Relaxed structures: F-43m CdSe(110) on Pbcn MgTe2O5(001)

3 cells of CdSe(110) on 1 of MgTe2O5(001), with [1-1-2] along [100]; the film is strained by +0.0% and −3.6% in the plane and +2.0% along its normal. The learned potential PET-MAD placed the film on the substrate, for up to three pairs of terminations. DFT then relaxed up to 6 Å on each side of the interface, with the rest of the substrate held and the rest of the film rigid, and the same atoms of each slab alone.

The interface (33 Cd, 14 Mg, 70 O, 33 Se and 28 Te atoms), relaxed in r2SCAN+rVV10:
178
Lattice="7.2171 0 0 0 10.5865 0 0 0 60.48" pbc="T T F"
Te 6.075 3.821 7.809
Te 4.749 9.116 7.807
O 6.326 9.992 8.148
O 4.499 4.698 8.151
O 5.9 2.233 8.801
O 4.917 7.529 8.799
O 0.078 4.672 9.026
O 3.526 9.963 9.026
Mg 0.074 0.663 9.346
Mg 3.531 5.957 9.346
O 1.459 2.101 9.556
O 2.141 7.391 9.561
O 2.524 4.588 10.391
O 1.083 9.883 10.393
Te 0.975 3.573 10.571
Te 2.631 8.864 10.574
Te 4.531 1.651 10.664
Te 6.293 6.943 10.665
O 6.136 0.743 11
O 4.688 6.036 11.002
O 4.928 3.147 11.735
O 5.9 8.439 11.737
O 3.588 0.653 12.124
O 0.022 5.948 12.122
Mg 3.588 4.689 12.154
Mg 0.018 9.984 12.154
O 2.184 3.142 12.545
O 1.425 8.435 12.546
O 1.075 0.698 13.329
O 2.534 5.991 13.329
Te 2.648 1.641 13.589
Te 0.96 6.934 13.589
Te 6.257 3.653 13.658
Te 4.569 8.946 13.658
O 4.683 4.596 13.919
O 6.142 9.889 13.919
O 5.841 2.166 14.714
O 4.985 7.459 14.714
Mg 0 0.598 15.109
O 0 4.642 15.109
Mg 3.609 5.891 15.109
O 3.609 9.936 15.109
O 1.376 2.166 15.504
O 2.232 7.459 15.504
O 2.534 4.596 16.298
O 1.075 9.889 16.298
Te 4.569 1.641 16.628
Te 0.96 3.653 16.559
Te 6.257 6.934 16.628
Te 2.648 8.946 16.559
O 6.142 0.698 16.889
O 4.683 5.991 16.889
O 4.985 3.128 17.683
O 5.841 8.421 17.683
O 3.609 0.651 18.078
Mg 3.609 4.695 18.078
O 0 5.944 18.078
Mg 0 9.989 18.078
O 2.232 3.128 18.473
O 1.376 8.421 18.473
O 1.075 0.698 19.268
O 2.534 5.991 19.268
Te 2.648 1.641 19.529
Te 0.96 6.934 19.529
Te 6.257 3.653 19.598
Te 4.569 8.946 19.598
O 4.683 4.596 19.858
O 6.142 9.889 19.858
O 5.841 2.166 20.653
O 4.985 7.459 20.653
Mg 0 0.598 21.048
O 0 4.642 21.048
Mg 3.609 5.891 21.048
O 3.609 9.936 21.048
O 1.376 2.166 21.443
O 2.232 7.459 21.443
O 2.534 4.596 22.238
O 1.075 9.889 22.238
Te 0.96 3.653 22.498
Te 2.648 8.946 22.498
Te 4.569 1.641 22.567
Te 6.257 6.934 22.567
O 6.145 0.701 22.814
O 4.671 5.994 22.828
O 5.018 3.139 23.63
O 5.797 8.446 23.559
O 3.652 0.652 24.035
Mg 3.579 4.722 24.023
Mg 7.197 9.963 23.981
O 7.148 5.977 24.086
O 2.288 3.127 24.392
O 1.331 8.417 24.421
O 1.081 0.745 25.093
O 2.445 5.989 25.252
Te 2.675 1.64 25.463
Te 6.17 3.599 25.536
Te 0.877 6.973 25.525
Te 4.59 8.851 25.602
O 4.606 4.566 25.819
O 6.169 9.822 25.77
O 5.748 2.12 26.559
O 5.029 7.386 26.642
Mg 7.145 0.683 26.737
Mg 3.612 5.966 26.9
O 7.121 4.748 27.061
O 3.746 9.984 27.055
O 1.258 2.334 27.245
O 2.294 7.596 27.395
O 1.056 10.179 27.951
Te 0.925 3.802 28.334
O 2.555 4.747 28.292
Te 2.551 9.189 28.348
Se 3.143 1.581 30.223
Se 5.619 5.282 30.226
Cd 3.31 4.204 30.464
Se 0.493 8.594 30.584
Cd 0.878 0.531 30.883
Cd 5.385 7.645 31.126
Cd 6.586 4.414 32.516
Cd 4.093 0.966 32.563
Se 6.602 1.763 32.638
Se 1.912 5.138 32.559
Cd 1.643 7.743 32.744
Se 4.02 8.889 32.859
Se 5.449 5.227 34.796
Cd 0.51 0.856 34.853
Se 2.994 1.728 34.853
Cd 2.948 4.363 34.862
Cd 5.327 7.85 34.911
Se 0.549 8.797 34.903
Cd 4.128 0.843 37.063
Se 6.595 1.737 37.062
Cd 6.534 4.372 37.063
Se 1.783 5.266 37.062
Cd 1.723 7.901 37.063
Se 4.189 8.795 37.062
Cd 0.52 0.843 39.267
Se 2.986 1.737 39.266
Cd 2.926 4.372 39.267
Se 5.392 5.266 39.266
Cd 5.331 7.901 39.267
Se 0.581 8.795 39.266
Cd 4.128 0.843 41.471
Se 6.595 1.737 41.47
Cd 6.534 4.372 41.471
Se 1.783 5.266 41.47
Cd 1.723 7.901 41.471
Se 4.189 8.795 41.47
Cd 0.52 0.843 43.675
Se 2.986 1.737 43.674
Cd 2.926 4.372 43.675
Se 5.392 5.266 43.674
Cd 5.331 7.901 43.675
Se 0.581 8.795 43.674
Cd 4.128 0.843 45.879
Se 6.595 1.737 45.878
Cd 6.534 4.372 45.879
Se 1.783 5.266 45.878
Cd 1.723 7.901 45.879
Se 4.189 8.795 45.878
Cd 0.552 0.809 48.027
Cd 2.958 4.337 48.027
Cd 5.364 7.866 48.027
Se 3.021 1.704 48.118
Se 5.427 5.233 48.118
Se 0.616 8.762 48.118
Se 6.604 1.733 50.211
Se 1.793 5.262 50.211
Se 4.198 8.791 50.211
Cd 4.136 0.847 50.402
Cd 6.542 4.375 50.402
Cd 1.731 7.904 50.402
Cd 0.891 0.533 51.933
Cd 3.297 4.062 51.933
Cd 5.703 7.591 51.933
Se 3.112 1.61 52.683
Se 5.518 5.139 52.683
Se 0.706 8.668 52.683

The strained slab of F-43m CdSe(110) alone (33 Cd and 33 Se atoms), relaxed in r2SCAN+rVV10:
66
Lattice="7.2171 0 0 0 10.5865 0 0 0 35.84" pbc="T T F"
Se 3.094 1.61 6.706
Se 5.499 5.136 6.709
Se 0.687 8.668 6.711
Cd 0.873 0.532 7.459
Cd 3.278 4.062 7.458
Cd 5.684 7.588 7.46
Cd 4.117 0.846 8.989
Cd 6.523 4.375 8.989
Cd 1.712 7.903 8.99
Se 6.583 1.733 9.18
Se 1.772 5.262 9.181
Se 4.178 8.791 9.182
Se 3.002 1.703 11.274
Se 5.408 5.232 11.275
Se 0.597 8.761 11.274
Cd 0.533 0.808 11.364
Cd 2.939 4.336 11.364
Cd 5.345 7.865 11.364
Cd 4.109 0.843 13.514
Se 6.575 1.737 13.513
Cd 6.514 4.372 13.514
Se 1.764 5.266 13.513
Cd 1.703 7.9 13.514
Se 4.169 8.794 13.513
Cd 0.5 0.843 15.718
Se 2.966 1.737 15.717
Cd 2.906 4.372 15.718
Se 5.372 5.266 15.717
Cd 5.312 7.9 15.718
Se 0.561 8.794 15.717
Cd 4.109 0.843 17.922
Se 6.575 1.737 17.921
Cd 6.514 4.372 17.922
Se 1.764 5.266 17.921
Cd 1.703 7.9 17.922
Se 4.169 8.794 17.921
Cd 0.5 0.843 20.126
Se 2.966 1.737 20.125
Cd 2.906 4.372 20.126
Se 5.372 5.266 20.125
Cd 5.312 7.9 20.126
Se 0.561 8.794 20.125
Cd 4.109 0.843 22.33
Se 6.575 1.737 22.329
Cd 6.514 4.372 22.33
Se 1.764 5.266 22.329
Cd 1.703 7.9 22.33
Se 4.169 8.794 22.329
Cd 0.532 0.808 24.477
Cd 2.938 4.337 24.477
Cd 5.344 7.866 24.477
Se 3.002 1.704 24.568
Se 5.407 5.232 24.568
Se 0.596 8.761 24.568
Se 6.584 1.733 26.662
Se 1.773 5.262 26.662
Se 4.179 8.791 26.662
Cd 4.117 0.846 26.852
Cd 6.522 4.375 26.852
Cd 1.711 7.904 26.852
Cd 0.872 0.533 28.384
Cd 3.277 4.061 28.384
Cd 5.683 7.59 28.384
Se 3.092 1.61 29.134
Se 5.498 5.139 29.134
Se 0.686 8.668 29.134
